Relaxed point defects in Mg2SeS (R3m)

Each is one defect in a periodic cell, named by the atoms that it adds and removes. Nearby atoms may have rearranged, and its site needn't be the most stable one. Unless it was free, the lattice is the bulk crystal's, which may come from another functional.

Mg in place of one Se atom (Mg25S12Se11, charge -1, atomic moments summing to 0.3 μB), relaxed in r2SCAN+rVV10:
48
Lattice="-8.1822 2.362 -6.6859 -2.0455 -8.267 -6.6859 -10.2277 1.181 6.6859" pbc="T T T"
S -10.243 -5.92 -10.878
Mg -10.317 -3.592 -10.145
Se -3.881 -7.11 -7.554
Se -14.512 -3.589 -7.609
Se -10.306 -3.468 -7.583
Se -6.142 -3.544 -7.6
Se -8.112 0.167 -7.647
Mg -12.379 -4.666 -6.68
Mg -8.251 -4.705 -6.728
Mg -10.193 -1.082 -6.714
Mg -16.833 -4.386 -6.611
S -12.248 -4.685 -4.26
S -8.184 -4.602 -4.308
S -14.271 -1.338 -4.299
S -10.226 -1.132 -4.269
S -6.113 -1.125 -4.262
S -12.257 2.371 -4.278
S -16.286 -4.758 -4.174
S -4.161 -4.735 -4.231
S -18.492 -1.293 -4.145
Mg -14.168 0.973 -3.616
Mg -6.255 -5.89 -3.483
Mg -16.377 -2.398 -3.485
Mg -12.231 -2.381 -3.454
Mg -4.117 -2.368 -3.505
Mg -8.154 -2.286 -3.531
Mg -10.222 1.208 -3.476
Mg -6.107 1.243 -3.501
Mg -14.229 -5.894 -3.434
Mg -10.187 -5.314 -2.946
Se -8.275 -2.455 -0.989
Se -14.332 1.248 -1.011
Se -12.234 -2.341 -0.883
Se -4.112 -2.334 -0.935
Se -10.226 1.215 -0.902
Se -6.119 1.163 -0.911
Mg -6.186 -3.571 -0.063
Mg -8.194 -0.084 -0.065
Mg -10.283 -3.895 0.042
Mg -14.291 -3.544 -0.009
Mg -16.347 0.008 -0.016
Mg -12.289 0.024 -0.022
Mg -3.982 0.056 -0.04
Mg -11.704 -6.647 0.065
S -8.179 -0.586 2.297
S -12.311 0.009 2.429
Mg -10.373 -1.337 3.121
Mg -8.108 0.319 4.556

Mg in place of one Se atom (Mg25S12Se11, charge -3, atomic moments summing to 0.3 μB), relaxed in r2SCAN+rVV10:
48
Lattice="-8.1822 2.362 -6.6859 -2.0455 -8.267 -6.6859 -10.2277 1.181 6.6859" pbc="T T T"
Mg -10.257 -5.45 -12.887
S -10.523 -5.806 -10.522
Mg -10.313 -3.409 -10.083
Se -14.016 -3.633 -7.76
Se -6.066 -3.459 -7.779
Mg -18.359 -4.99 -7.651
Se -8.216 0.176 -7.709
Se -4.173 -7.153 -7.483
Se -10.119 -3.418 -7.53
Mg -8.062 -4.752 -6.855
Mg -12.082 -4.787 -6.692
Mg -14.611 -1.39 -6.677
Mg -10.273 -1.016 -6.73
Mg -16.073 -4.243 -6.311
S -8.119 -4.693 -4.411
S -12.179 -4.74 -4.263
S -4.139 -4.632 -4.319
S -10.26 -1.123 -4.285
S -6.185 -1.125 -4.345
S -12.383 2.378 -4.315
S -18.486 -1.227 -4.219
S -14.236 -1.154 -4.233
Mg -6.17 1.432 -4.209
S -16.1 -4.879 -3.938
Mg -16.354 -2.414 -3.795
Mg -6.141 -5.889 -3.576
Mg -8.188 -2.339 -3.597
Mg -4.183 -2.293 -3.487
Mg -14.375 1.193 -3.487
Mg -10.1 -5.896 -3.381
Mg -12.25 -2.39 -3.44
Mg -10.446 1.168 -3.375
Mg -14.084 -6.03 -3.347
Se -8.325 -2.472 -1.083
Se -6.225 1.189 -1.146
Se -12.125 -2.544 -0.899
Se -4.276 -2.414 -0.923
Se -14.325 1.335 -0.899
Se -10.327 1.098 -0.831
Mg -8.184 -0.118 -0.174
Mg -14.295 -3.52 -0.104
Mg -4.28 -0.012 -0.092
Mg -16.419 0.056 -0.09
Mg -9.949 -4.46 0.01
Mg -12.373 -0.162 -0.032
S -8.201 -0.096 2.268
S -12.304 -0.056 2.432
Mg -10.238 -1.253 3.081

One interstitial Mg atom (Mg51S25Se25, charge +2), relaxed in r2SCAN+rVV10:
101
Lattice="-10.2277 -5.905 6.6859 0 11.8099 6.6859 -10.2277 5.905 -6.6859" pbc="T T T"
S -10.231 5.902 -4.21
Mg -8.173 4.726 -3.462
Mg -10.22 8.272 -3.462
Mg -12.276 4.722 -3.449
Se -18.377 1.198 -0.966
Se -6.177 1.197 -0.967
Se -2.051 1.151 -0.97
Se -4.102 4.68 -0.954
Se -12.279 11.764 -0.967
Se -8.223 11.82 -0.953
Se -10.255 15.36 -0.968
Se -14.314 1.187 -0.912
Se -10.238 1.186 -0.913
Se -16.355 4.722 -0.913
Se -12.276 4.721 -0.905
Se -8.198 4.722 -0.914
Se -14.318 8.253 -0.913
Se -10.236 8.253 -0.915
Se -6.149 8.258 -0.926
Mg -16.346 0.009 0.001
Mg -12.276 0 0.006
Mg -8.208 0.007 0.002
Mg -14.316 3.543 0.028
Mg -10.237 3.543 0.027
Mg -18.391 3.552 0.001
Mg -6.163 3.551 0
Mg -16.364 7.08 0.006
Mg -12.277 7.077 0.027
Mg -8.191 7.079 0.005
Mg -14.325 10.6 0.002
Mg -10.233 10.6 0.001
Mg -20.321 0.077 0.095
Mg -4.235 0.078 0.101
Mg -12.279 14.005 0.103
S -16.385 0.005 2.435
S -12.277 0.001 2.449
S -8.169 0.002 2.435
S -18.414 3.519 2.435
S -6.141 3.518 2.435
S -2.05 3.506 2.425
S -4.108 7.019 2.398
S -16.363 7.079 2.449
S -8.194 7.078 2.448
S -14.308 10.637 2.436
S -10.25 10.635 2.435
S -6.201 10.646 2.398
S -8.215 14.184 2.426
S -4.095 -0.003 2.481
S -14.32 3.54 2.469
S -10.234 3.539 2.468
S -12.278 7.08 2.468
S -12.277 14.169 2.482
Mg -4.282 9.336 3.038
Mg -6.153 -1.18 3.226
Mg -14.335 -1.145 3.17
Mg -10.219 -1.146 3.17
Mg -16.362 2.361 3.197
Mg -12.277 2.363 3.201
Mg -8.192 2.359 3.196
Mg -4.106 2.368 3.226
Mg -18.384 5.869 3.17
Mg -14.317 5.898 3.201
Mg -10.24 5.896 3.202
Mg -6.174 5.867 3.171
Mg -2.051 5.864 3.161
Mg -16.327 9.435 3.171
Mg -12.279 9.439 3.196
Mg -8.232 9.433 3.171
Mg -14.325 12.974 3.227
Mg -10.229 12.973 3.227
Mg -6.173 13.005 3.161
Mg -2.053 10.623 4.871
Se -10.225 -1.226 5.733
Se -6.107 5.914 5.734
Se -16.4 9.469 5.733
Se -8.158 9.467 5.733
Se -4.075 9.456 5.72
Se -12.278 2.346 5.782
Se -8.179 2.351 5.759
Se -14.332 5.905 5.782
Se -10.227 5.903 5.782
Se -12.279 9.453 5.759
Mg -14.338 1.148 6.631
Mg -10.218 1.147 6.63
Mg -16.401 4.722 6.631
Mg -12.28 4.717 6.607
Mg -8.158 4.72 6.63
Mg -14.342 8.289 6.63
Mg -10.217 8.287 6.629
Mg -12.278 -2.289 6.697
Mg -18.347 8.224 6.699
Mg -6.212 8.222 6.7
S -10.223 1.116 9.083
S -8.13 4.742 9.083
S -14.371 8.3 9.083
S -10.185 8.299 9.082
S -6.114 8.279 9.112
S -12.281 4.718 9.172
Mg -10.052 3.434 9.721
Mg -12.278 7.285 9.716
Mg -8.156 7.099 9.848
